Relaxed structures from a DFT study of these cases:
- a regular C-C bond near the interface of SiO2 on the polar faces of 4H-SiC (model 4)
- a regular C-C bond with added H near the interface of SiO2 on the polar faces of 4H-SiC (model 4)

They can include metastable forms and reference structures, such as a clean host or a free molecule. Learned potentials proposed many of the starting structures, and made any amorphous part.

A periodic cell (C92H9O62Si118, net moment 1 μB), relaxed in r2SCAN:
281
Lattice="11.0972 0 0 -0.4268 11.089 0 -0.2095 -0.4619 25.8273" pbc="T T T"
C 8.884 4.119 0.64
C 10.21 9.213 0.553
C 1.644 0.39 0.707
C 9.737 1.121 0.716
C 6.712 1.914 0.683
C 0.761 3.326 0.709
C 7.175 9.96 0.682
C 4.18 10.663 0.736
C 3.768 2.572 0.825
C 5.921 4.713 0.807
C 2.946 5.532 0.775
C -0.044 6.276 0.76
C 8.045 7.029 0.786
C 5.07 7.734 0.822
C 2.182 8.558 0.76
Si 6.315 0.149 1.254
Si 0.35 1.605 1.344
Si 8.451 2.37 1.296
Si 10.593 4.567 1.341
Si 1.679 6.785 1.304
Si 9.768 7.517 1.309
Si 0.804 9.745 1.309
Si 8.918 10.457 1.258
Si 3.348 0.839 1.374
Si 2.479 3.815 1.355
Si 7.627 5.302 1.371
Si 4.644 6.004 1.361
Si 6.77 8.235 1.382
Si 5.445 3.054 1.514
Si 3.841 8.969 1.511
C 6.351 0.127 3.193
C 0.365 1.597 3.231
C 8.472 2.348 3.209
C 10.604 4.556 3.234
C 1.663 6.789 3.217
C 9.766 7.523 3.216
C 0.796 9.724 3.212
C 8.913 10.46 3.18
C 3.356 0.845 3.263
C 5.479 3.058 3.347
C 2.491 3.811 3.253
C 7.626 5.293 3.26
C 4.657 6.016 3.262
C 6.778 8.254 3.264
C 3.811 8.985 3.345
Si 9.752 1.103 3.84
Si -0.052 6.29 3.847
Si 10.185 9.238 3.849
Si 7.204 9.984 3.846
Si 1.644 0.361 3.866
Si 6.781 1.831 3.885
Si 3.761 2.572 3.91
Si 0.784 3.323 3.869
Si 8.904 4.061 3.872
Si 5.926 4.797 3.911
Si 2.933 5.541 3.865
Si 8.063 7.023 3.873
Si 5.087 7.741 3.913
Si 2.077 8.497 3.881
Si 4.231 10.726 3.894
C 9.754 1.101 5.738
C -0.057 6.283 5.739
C 10.186 9.242 5.741
C 7.204 9.983 5.745
C 1.648 0.366 5.753
C 6.782 1.835 5.774
C 3.777 2.577 5.782
C 0.787 3.32 5.753
C 8.906 4.055 5.758
C 5.927 4.797 5.784
C 2.932 5.542 5.75
C 8.057 7.018 5.761
C 5.077 7.752 5.784
C 2.073 8.503 5.761
C 4.227 10.724 5.775
Si 8.059 0.608 6.403
Si 5.072 1.353 6.417
Si 2.068 2.096 6.398
Si 10.181 2.823 6.394
Si 7.207 3.562 6.41
Si 4.211 4.307 6.394
Si 1.22 5.047 6.376
Si 9.336 5.781 6.386
Si 6.35 6.521 6.41
Si 3.359 7.267 6.39
Si 0.366 8.008 6.385
Si 8.481 8.748 6.383
Si 5.504 9.485 6.403
Si 2.51 10.23 6.391
Si 10.61 10.967 6.383
C -0.054 -0.115 8.279
C 8.058 0.607 8.302
C 5.073 1.351 8.314
C 2.074 2.106 8.283
C 10.179 2.821 8.294
C 7.207 3.561 8.307
C 4.214 4.304 8.273
C 1.22 5.047 8.258
C 9.33 5.779 8.278
C 6.339 6.519 8.295
C 3.359 7.269 8.274
C 0.366 8.009 8.28
C 8.48 8.744 8.279
C 5.505 9.484 8.303
C 2.514 10.233 8.281
Si 1.661 0.386 8.897
Si 9.759 1.098 8.94
Si 6.784 1.84 8.944
Si 3.783 2.591 8.919
Si 0.785 3.335 8.917
Si 8.915 4.058 8.938
Si 5.914 4.787 8.918
Si 2.931 5.534 8.884
Si -0.056 6.27 8.891
Si 8.045 7.011 8.896
Si 5.061 7.758 8.918
Si 2.084 8.505 8.893
Si 10.187 9.252 8.899
Si 7.214 9.975 8.932
Si 4.22 10.71 8.934
C 2.932 5.53 10.737
C 1.673 0.401 10.77
C 9.758 1.091 10.85
C 6.79 1.837 10.842
C 3.78 2.597 10.798
C 0.773 3.342 10.795
C 8.915 4.065 10.844
C 5.906 4.776 10.802
C -0.055 6.274 10.764
C 8.038 7.007 10.766
C 5.06 7.756 10.813
C 2.082 8.509 10.771
C 10.195 9.259 10.78
C 7.22 9.97 10.838
C 4.224 10.701 10.843
Si 9.762 7.515 11.338
Si 3.383 0.893 11.425
Si 0.38 1.624 11.417
Si 7.601 5.28 11.426
Si 4.612 6.014 11.399
Si 1.662 6.763 11.359
Si 6.778 8.241 11.428
Si 0.819 9.771 11.373
Si 6.371 0.112 11.463
Si 8.5 2.344 11.497
Si 5.472 3.046 11.459
Si 2.477 3.829 11.467
Si 10.62 4.587 11.509
Si 3.765 8.963 11.467
Si 8.925 10.448 11.511
C 1.666 6.798 13.193
C 9.737 7.535 13.156
C 0.857 9.858 13.223
C 0.383 1.643 13.28
C 2.372 3.915 13.256
C 7.531 5.266 13.311
C 4.577 6.007 13.268
C 6.779 8.227 13.327
C 6.386 0.094 13.387
C 3.498 0.958 13.352
C 8.522 2.345 13.428
C 5.417 2.933 13.384
C 10.571 4.646 13.517
C 3.757 8.937 13.466
C 8.931 10.42 13.55
Si 8.096 6.999 13.826
Si 4.231 10.69 13.842
Si 1.72 0.48 13.859
C 4.172 2.215 13.938
Si 5.776 4.738 13.904
Si 2.859 5.512 13.855
Si -0.011 6.506 13.936
Si 5.092 7.663 13.928
Si 1.882 8.467 13.944
Si 10.353 9.128 13.945
Si 9.834 1.105 14.008
Si 6.817 1.834 14.009
Si 0.821 3.371 13.955
Si 8.837 4.125 14.032
Si 7.162 9.911 14.038
H 3.892 2.472 14.953
C 0.367 8.049 15.172
O 8.418 6.967 15.445
O 1.66 0.553 15.535
O 5.608 4.872 15.539
O 2.786 5.54 15.504
O 10.141 1.138 15.644
O 6.977 1.855 15.649
O 0.833 3.084 15.618
O 5.357 7.492 15.558
O 8.56 4.33 15.667
O 6.722 9.842 15.683
O 4.212 10.64 15.656
H 3.804 -0.145 16.061
Si 0.528 1.585 16.174
H 0.338 8.098 16.255
Si 8.428 5.731 16.499
Si 5.577 6.182 16.512
Si 5.519 10.151 16.698
Si 2.871 5.51 17.102
Si 6.735 1.844 17.234
O 7.012 6.008 17.303
O 9.751 5.733 17.42
O 4.282 6.269 17.495
O 6.22 0.351 17.59
O 5.516 2.839 17.561
O 1.42 6.093 17.562
O 0.627 1.467 17.766
O 3.188 4.098 17.849
O 4.851 9.169 17.797
O 8.018 1.998 18.215
Si -0.053 6.205 18.244
Si 4.455 3.434 18.624
O -0.378 7.766 18.576
O 10.499 10.392 19.125
Si 0.25 0.883 19.22
O 3.917 -0.265 19.44
Si 4.561 9.614 19.362
O 3.737 2.282 19.459
O 5.386 4.309 19.648
O 0.017 5.247 19.571
Si -0.03 8.957 19.611
O 1.577 9.002 19.744
O 10.125 1.789 19.796
Si 8.506 1.972 19.779
O 5.949 10.012 20.017
O 1.583 0.934 20.141
Si 3.199 0.978 20.194
O 2.235 6.467 20.244
O 4.012 8.369 20.234
O 7.919 3.383 20.366
Si 2.501 8.018 20.638
O 7.967 0.762 20.73
Si 6.434 3.893 20.831
Si 1.063 5.455 20.769
O 8.246 9.269 20.93
O 10.574 8.503 21.087
Si 7.071 10.35 21.096
O 1.795 4.154 21.405
O 5.807 2.597 21.563
O 8.576 6.749 21.716
O 3.662 1.082 21.75
O 6.54 5.144 21.847
Si 9.153 8.259 21.798
O 0.378 6.179 22.046
O 2.116 8.219 22.212
Si 4.584 2.17 22.509
O 6.555 10.08 22.609
Si 7.485 6.104 22.735
O 3.799 3.524 22.924
Si 2.446 4.372 22.896
Si 1.376 7.023 23.043
O 2.607 5.954 23.296
O 6.629 7.379 23.356
O 9.183 8.565 23.402
Si 6.244 8.944 23.734
O 5.213 1.55 23.873
O 8.228 5.173 23.876
O 4.636 9.036 23.94
O 7.659 2.549 24.043
O 2.967 -0.342 24.138
O 0.982 1.428 24.105
O 10.128 3.271 24.087
O 1.492 3.914 24.088
O -0.019 10.056 24.07
O 0.319 7.463 24.186
Si 10.367 8.682 24.519
Si 8.654 3.734 24.575
Si 1.469 0.004 24.679
Si 0.474 2.846 24.692
Si 6.277 2.278 24.859
Si 3.464 9.627 24.873
O 7.039 9.452 25.053
O 5.745 3.838 25.213
O 2.45 8.329 25.195
H 9.535 0.669 25.443
H 2.774 5.079 25.513
H -0.259 5.796 25.493
H 7.797 6.568 25.522
H 3.624 2.122 25.559
H 4.802 7.277 25.557

A periodic cell (C92H9O62Si118, net moment 1 μB), relaxed in r2SCAN:
281
Lattice="11.0972 0 0 -0.4268 11.089 0 -0.2095 -0.4619 25.8273" pbc="T T T"
C 8.884 4.117 0.641
C 10.21 9.211 0.552
C 1.644 0.389 0.707
C 9.737 1.119 0.716
C 6.711 1.912 0.684
C 0.761 3.325 0.709
C 7.175 9.957 0.682
C 4.179 10.66 0.737
C 3.768 2.57 0.827
C 5.921 4.711 0.808
C 2.946 5.529 0.776
C -0.044 6.275 0.759
C 8.045 7.027 0.786
C 5.07 7.731 0.823
C 2.181 8.556 0.761
Si 6.314 0.146 1.255
Si 0.35 1.603 1.344
Si 8.45 2.367 1.297
Si 10.593 4.565 1.341
Si 1.679 6.783 1.304
Si 9.768 7.516 1.307
Si 0.803 9.743 1.308
Si 8.918 10.455 1.258
Si 3.348 0.837 1.375
Si 2.479 3.812 1.355
Si 7.627 5.3 1.371
Si 4.644 6.002 1.362
Si 6.77 8.233 1.382
Si 5.445 3.052 1.515
Si 3.841 8.966 1.512
C 6.351 0.124 3.194
C 0.365 1.595 3.232
C 8.471 2.345 3.21
C 10.603 4.554 3.234
C 1.663 6.786 3.218
C 9.765 7.521 3.215
C 0.796 9.722 3.212
C 8.913 10.457 3.18
C 3.356 0.842 3.264
C 5.478 3.055 3.348
C 2.491 3.809 3.254
C 7.625 5.29 3.26
C 4.657 6.013 3.263
C 6.777 8.252 3.264
C 3.811 8.982 3.345
Si 9.752 1.1 3.84
Si -0.052 6.288 3.847
Si 10.185 9.235 3.849
Si 7.204 9.981 3.847
Si 1.643 0.359 3.866
Si 6.781 1.828 3.886
Si 3.761 2.569 3.911
Si 0.784 3.321 3.87
Si 8.904 4.058 3.873
Si 5.926 4.794 3.911
Si 2.933 5.538 3.865
Si 8.063 7.02 3.873
Si 5.087 7.738 3.914
Si 2.077 8.495 3.882
Si 4.231 10.723 3.895
C 9.754 1.099 5.739
C -0.057 6.28 5.739
C 10.186 9.24 5.742
C 7.204 9.98 5.746
C 1.648 0.363 5.754
C 6.782 1.832 5.775
C 3.777 2.574 5.784
C 0.787 3.317 5.754
C 8.906 4.052 5.759
C 5.927 4.795 5.784
C 2.931 5.539 5.751
C 8.057 7.015 5.761
C 5.077 7.749 5.785
C 2.073 8.5 5.762
C 4.226 10.721 5.776
Si 8.058 0.605 6.404
Si 5.072 1.35 6.418
Si 2.068 2.092 6.399
Si 10.18 2.82 6.395
Si 7.206 3.559 6.411
Si 4.211 4.304 6.395
Si 1.22 5.044 6.377
Si 9.335 5.778 6.386
Si 6.35 6.518 6.41
Si 3.359 7.264 6.391
Si 0.366 8.005 6.385
Si 8.48 8.745 6.384
Si 5.503 9.482 6.404
Si 2.51 10.227 6.392
Si 10.61 10.964 6.384
C -0.054 -0.118 8.281
C 8.059 0.603 8.304
C 5.073 1.347 8.314
C 2.073 2.103 8.285
C 10.179 2.818 8.296
C 7.206 3.558 8.307
C 4.214 4.301 8.274
C 1.22 5.043 8.26
C 9.329 5.776 8.278
C 6.338 6.516 8.295
C 3.359 7.266 8.274
C 0.366 8.006 8.28
C 8.479 8.741 8.28
C 5.505 9.481 8.303
C 2.514 10.23 8.283
Si 1.662 0.383 8.898
Si 9.758 1.094 8.94
Si 6.783 1.836 8.946
Si 3.784 2.587 8.92
Si 0.785 3.331 8.917
Si 8.913 4.055 8.937
Si 5.914 4.784 8.918
Si 2.931 5.53 8.885
Si -0.058 6.267 8.89
Si 8.044 7.008 8.897
Si 5.062 7.755 8.92
Si 2.084 8.501 8.893
Si 10.185 9.248 8.898
Si 7.213 9.971 8.936
Si 4.222 10.706 8.936
C 2.931 5.525 10.738
C 1.675 0.397 10.777
C 6.789 1.832 10.842
C 3.781 2.592 10.8
C 0.772 3.339 10.799
C 8.913 4.062 10.843
C 5.905 4.773 10.802
C -0.056 6.271 10.763
C 8.037 7.004 10.767
C 5.06 7.753 10.814
C 2.083 8.504 10.77
C 10.193 9.256 10.78
C 7.218 9.967 10.84
C 4.227 10.695 10.841
C 9.758 1.087 10.854
Si 9.759 7.511 11.336
Si 3.4 0.884 11.426
Si 0.376 1.622 11.412
Si 7.599 5.278 11.426
Si 4.612 6.012 11.4
Si 1.663 6.759 11.357
Si 6.776 8.24 11.434
Si 0.819 9.76 11.363
Si 6.368 0.105 11.48
Si 8.494 2.341 11.495
Si 5.474 3.043 11.459
Si 2.48 3.825 11.467
Si 10.616 4.587 11.504
Si 3.768 8.963 11.479
Si 8.919 10.441 11.513
C 1.664 6.794 13.191
C 9.736 7.533 13.155
C 0.858 9.852 13.222
C 0.38 1.642 13.298
C 2.371 3.912 13.258
C 7.529 5.263 13.311
C 4.577 6.001 13.268
C 6.778 8.226 13.329
C 6.381 0.089 13.387
C 3.511 0.95 13.361
C 8.519 2.343 13.425
C 5.417 2.929 13.381
C 10.565 4.646 13.511
C 3.756 8.932 13.456
C 8.929 10.414 13.555
Si 1.737 0.477 13.744
Si 8.092 6.999 13.828
C 4.174 2.213 13.937
Si 0.816 3.388 13.937
Si 5.774 4.733 13.906
Si 2.862 5.512 13.855
Si -0.011 6.509 13.934
Si 5.089 7.663 13.928
Si 1.902 8.46 13.941
Si 10.348 9.123 13.946
Si 9.814 1.097 13.991
Si 6.809 1.82 14.013
Si 8.831 4.122 14.029
Si 4.236 10.674 13.963
Si 7.148 9.91 14.067
H 3.909 2.469 14.957
C 0.375 8.053 15.169
O 8.429 6.959 15.443
O 5.61 4.864 15.54
O 2.782 5.535 15.503
O 1.616 0.572 15.554
O 10.12 1.138 15.646
O 6.983 1.873 15.649
O 0.817 3.113 15.624
O 5.362 7.478 15.552
O 4.195 10.616 15.629
O 8.575 4.324 15.666
O 6.74 9.842 15.698
H 2.418 0.347 16.057
Si 0.421 1.682 16.224
H 0.346 8.093 16.252
Si 8.434 5.725 16.499
Si 5.583 6.178 16.512
Si 5.426 10.176 16.621
Si 2.875 5.511 17.102
Si 6.715 1.82 17.232
O 7.019 5.997 17.301
O 9.76 5.724 17.417
O 4.289 6.258 17.495
O 6.199 0.339 17.572
O 5.517 2.844 17.566
O 1.423 6.098 17.559
O 0.629 1.473 17.781
O 3.18 4.093 17.843
O 4.847 9.167 17.776
O 8.007 1.981 18.212
Si -0.049 6.206 18.244
Si 4.451 3.433 18.623
O -0.384 7.765 18.577
O 10.502 10.393 19.119
Si 0.24 0.881 19.25
Si 4.563 9.619 19.322
O 3.905 -0.266 19.437
O 3.723 2.285 19.459
O 0.025 5.244 19.568
Si -0.032 8.953 19.614
O 5.37 4.312 19.654
O 1.571 9.001 19.741
O 10.113 1.792 19.792
Si 8.486 1.965 19.775
O 5.933 10.03 20.016
O 1.58 0.938 20.148
Si 3.204 0.974 20.195
O 2.242 6.469 20.239
O 4.016 8.376 20.211
O 7.905 3.379 20.358
Si 2.513 8.023 20.628
O 7.969 0.759 20.74
Si 6.424 3.895 20.83
Si 1.072 5.46 20.766
O 8.233 9.263 20.924
O 10.567 8.513 21.09
Si 7.057 10.346 21.09
O 1.798 4.157 21.406
O 5.799 2.601 21.568
O 8.578 6.748 21.72
O 3.658 1.083 21.753
O 6.539 5.144 21.846
Si 9.144 8.262 21.797
O 0.383 6.187 22.038
O 2.125 8.223 22.203
Si 4.578 2.169 22.514
O 6.552 10.074 22.608
Si 7.485 6.101 22.737
O 3.79 3.52 22.938
Si 2.443 4.376 22.9
Si 1.38 7.031 23.035
O 2.608 5.959 23.295
O 6.631 7.375 23.36
O 9.179 8.571 23.401
Si 6.244 8.941 23.734
O 5.21 1.547 23.876
O 8.229 5.167 23.876
O 4.636 9.03 23.943
O 7.656 2.544 24.044
O 2.967 -0.347 24.138
O 0.997 1.434 24.105
O 10.124 3.258 24.088
O 1.478 3.927 24.088
O -0.025 10.064 24.071
O 0.32 7.472 24.178
Si 10.366 8.686 24.516
Si 8.653 3.729 24.575
Si 1.471 0.005 24.68
Si 0.474 2.846 24.693
Si 6.275 2.275 24.861
Si 3.464 9.623 24.874
O 7.038 9.452 25.053
O 5.744 3.835 25.215
O 2.451 8.326 25.196
H 9.534 0.667 25.443
H 2.774 5.077 25.514
H -0.258 5.795 25.491
H 7.796 6.566 25.522
H 3.623 2.12 25.56
H 4.802 7.275 25.558

A periodic cell (C92H9O62Si118, charge +1), relaxed in HSE06:
281
Lattice="11.0972 0 0 -0.4268 11.089 0 -0.2095 -0.4619 25.8273" pbc="T T T"
C 10.215 9.213 0.567
C 1.644 0.394 0.731
C 9.736 1.125 0.734
C 6.708 1.919 0.702
C 0.759 3.331 0.728
C 8.882 4.124 0.661
C 7.173 9.962 0.68
C 3.767 2.575 0.849
C 5.92 4.715 0.821
C 2.943 5.535 0.797
C -0.043 6.283 0.779
C 8.045 7.031 0.808
C 5.068 7.737 0.844
C 2.183 8.565 0.776
C 4.178 10.666 0.763
Si 6.316 0.151 1.268
Si 8.448 2.374 1.31
Si 1.68 6.792 1.323
Si 9.768 7.521 1.325
Si 0.804 9.746 1.327
Si 8.917 10.458 1.264
Si 3.347 0.842 1.394
Si 0.348 1.609 1.36
Si 2.476 3.818 1.373
Si 10.592 4.572 1.356
Si 7.624 5.305 1.391
Si 4.644 6.005 1.378
Si 6.769 8.24 1.395
Si 5.443 3.058 1.534
Si 3.84 8.971 1.533
C 6.35 0.129 3.206
C 0.362 1.6 3.248
C 8.469 2.351 3.223
C 10.601 4.559 3.249
C 1.662 6.792 3.235
C 9.764 7.526 3.232
C 0.794 9.726 3.229
C 8.91 10.461 3.19
C 3.354 0.847 3.282
C 2.488 3.814 3.27
C 7.623 5.295 3.279
C 4.655 6.017 3.279
C 6.775 8.258 3.278
C 5.476 3.061 3.366
C 3.808 8.987 3.366
Si 9.748 1.105 3.845
Si 1.64 0.363 3.874
Si 6.78 1.833 3.892
Si 3.757 2.574 3.92
Si 0.781 3.326 3.877
Si 8.903 4.063 3.881
Si 5.924 4.799 3.921
Si 2.931 5.543 3.873
Si -0.054 6.293 3.856
Si 8.061 7.026 3.881
Si 5.085 7.743 3.922
Si 2.074 8.5 3.893
Si 10.182 9.241 3.857
Si 7.202 9.987 3.854
Si 4.229 10.727 3.902
C 9.749 1.104 5.748
C 1.643 0.366 5.764
C 6.779 1.837 5.783
C 3.773 2.578 5.794
C 0.783 3.322 5.763
C 8.904 4.056 5.771
C 5.924 4.8 5.796
C 2.928 5.543 5.761
C -0.06 6.285 5.75
C 8.054 7.02 5.771
C 5.074 7.754 5.797
C 2.07 8.503 5.775
C 10.181 9.244 5.751
C 7.199 9.986 5.755
C 4.223 10.724 5.785
Si 8.054 0.61 6.405
Si 5.069 1.352 6.415
Si 2.063 2.095 6.396
Si 10.179 2.824 6.398
Si 7.204 3.563 6.412
Si 4.208 4.308 6.393
Si 1.218 5.048 6.377
Si 9.332 5.784 6.387
Si 6.347 6.524 6.412
Si 3.356 7.267 6.394
Si 0.361 8.01 6.388
Si 8.475 8.751 6.385
Si 5.499 9.488 6.408
Si 2.506 10.23 6.394
Si 10.604 10.968 6.383
C -0.064 -0.115 8.28
C 8.05 0.61 8.306
C 5.07 1.347 8.311
C 2.067 2.104 8.284
C 10.18 2.822 8.306
C 7.204 3.564 8.313
C 4.213 4.303 8.276
C 1.219 5.047 8.266
C 9.326 5.782 8.282
C 6.333 6.523 8.3
C 3.355 7.265 8.284
C 0.359 8.01 8.284
C 8.47 8.749 8.283
C 5.496 9.487 8.311
C 2.507 10.23 8.287
Si 1.65 0.381 8.887
Si 9.75 1.096 8.935
Si 6.776 1.841 8.936
Si 3.782 2.582 8.89
Si 0.788 3.335 8.913
Si 8.914 4.061 8.93
Si 5.912 4.792 8.906
Si 2.93 5.529 8.877
Si -0.061 6.272 8.883
Si 8.04 7.017 8.888
Si 5.056 7.762 8.917
Si 2.077 8.501 8.89
Si 10.175 9.254 8.891
Si 7.205 9.98 8.933
Si 4.21 10.71 8.934
C 1.656 0.394 10.76
C 9.742 1.092 10.845
C 6.776 1.842 10.84
C 3.785 2.576 10.765
C 0.786 3.343 10.815
C 8.918 4.067 10.842
C 5.905 4.784 10.8
C 2.933 5.513 10.751
C -0.056 6.271 10.76
C 8.031 7.016 10.764
C 5.052 7.764 10.82
C 2.076 8.495 10.771
C 10.178 9.259 10.774
C 7.205 9.982 10.84
C 4.207 10.704 10.846
Si 1.661 6.75 11.348
Si 9.758 7.515 11.322
Si 3.358 0.879 11.424
Si 0.362 1.608 11.403
Si 5.463 3.052 11.425
Si 2.517 3.787 11.408
Si 7.611 5.292 11.403
Si 4.617 6.026 11.384
Si 6.772 8.257 11.424
Si 0.804 9.757 11.351
Si 6.346 0.117 11.472
Si 8.483 2.346 11.48
Si 10.623 4.586 11.49
Si 3.752 8.976 11.474
Si 8.909 10.448 11.514
C 9.747 7.511 13.142
C 1.699 6.693 13.194
C 0.846 9.805 13.194
C 3.397 1.038 13.341
C 0.346 1.614 13.261
C 2.637 3.663 13.315
C 7.565 5.278 13.304
C 4.6 6.024 13.276
C 6.776 8.251 13.322
C 6.341 0.121 13.377
C 8.464 2.361 13.405
C 5.301 3.002 13.361
C 10.649 4.613 13.503
C 3.728 8.973 13.454
C 8.916 10.414 13.547
C 3.767 2.571 13.771
Si 5.819 4.761 13.797
Si 8.099 7.028 13.815
Si 1.663 0.424 13.858
Si 2.921 5.457 13.87
Si 0.001 6.483 13.928
Si 5.085 7.716 13.897
Si 1.894 8.428 13.919
Si 10.35 9.108 13.932
Si 9.781 1.108 13.992
Si 6.739 1.851 13.98
Si 0.857 3.283 13.953
Si 8.869 4.112 14.015
Si 4.176 10.758 13.959
Si 7.13 9.947 14.066
H 3.742 2.575 14.863
C 0.379 8.016 15.139
O 8.416 6.991 15.434
O 1.49 0.45 15.504
O 2.846 5.437 15.513
O 5.383 7.463 15.515
O 10.049 1.224 15.623
O 6.927 1.949 15.618
O 0.886 3.023 15.595
O 8.573 4.362 15.642
O 5.599 4.852 15.567
O 4.212 10.673 15.602
O 6.727 9.888 15.697
H 5.66 4.026 16.132
Si 0.464 1.542 16.159
H 0.383 8.077 16.22
Si 8.465 5.76 16.48
Si 5.59 6.291 16.571
Si 5.408 10.245 16.61
Si 2.868 5.506 17.12
Si 6.73 1.865 17.213
O 7.024 6.007 17.278
O 5.563 3.013 17.433
O 9.767 5.749 17.408
O 1.418 6.093 17.522
O 4.277 6.295 17.491
O 6.142 0.425 17.558
O 0.559 1.468 17.743
O 4.876 9.203 17.751
O 3.217 4.125 17.892
O 7.981 2.022 18.221
Si -0.04 6.216 18.25
Si 4.499 3.447 18.623
O -0.363 7.769 18.575
O -0.564 10.392 19.138
Si 0.256 0.886 19.212
Si 4.583 9.591 19.32
O 3.871 2.2 19.356
O 3.927 -0.315 19.491
O 5.434 4.296 19.642
O 0.04 5.24 19.551
Si -0.011 8.955 19.622
O 1.59 8.977 19.742
O 10.113 1.765 19.791
Si 8.498 1.958 19.785
O 5.966 9.974 19.997
O 1.622 0.994 20.073
Si 3.238 0.971 20.164
O 2.248 6.444 20.22
O 4.034 8.318 20.16
O 7.939 3.375 20.378
Si 2.533 7.995 20.614
O 7.938 0.754 20.719
Si 1.075 5.449 20.764
Si 6.467 3.898 20.853
O 8.261 9.286 20.948
O 10.578 8.505 21.089
Si 7.059 10.335 21.093
O 1.791 4.15 21.41
O 5.817 2.623 21.584
O 3.661 1.142 21.723
O 8.584 6.767 21.739
O 6.563 5.165 21.84
Si 9.162 8.275 21.814
O 0.386 6.188 22.023
O 2.153 8.197 22.187
Si 4.586 2.198 22.517
O 6.533 10.064 22.602
Si 7.493 6.118 22.753
O 3.801 3.55 22.926
Si 2.436 4.372 22.904
Si 1.381 7.027 23.022
O 2.591 5.95 23.3
O 6.63 7.383 23.373
O 9.197 8.579 23.414
Si 6.235 8.945 23.746
O 5.206 1.578 23.882
O 8.22 5.176 23.891
O 4.632 9.036 23.971
O 0.971 1.426 24.133
O 7.656 2.556 24.071
O 10.123 3.279 24.111
O 1.491 3.901 24.095
O -0.009 10.059 24.094
O 2.97 -0.337 24.166
O 0.333 7.473 24.169
Si 10.381 8.684 24.528
Si 8.65 3.741 24.595
Si 1.472 0.008 24.704
Si 0.468 2.847 24.71
Si 6.272 2.288 24.88
Si 3.461 9.629 24.902
O 7.026 9.454 25.066
O 5.746 3.842 25.248
O 2.446 8.339 25.232
H 9.536 0.676 25.463
H 2.766 5.081 25.535
H -0.252 5.81 25.512
H 7.797 6.561 25.545
H 3.626 2.122 25.584
H 4.796 7.284 25.58
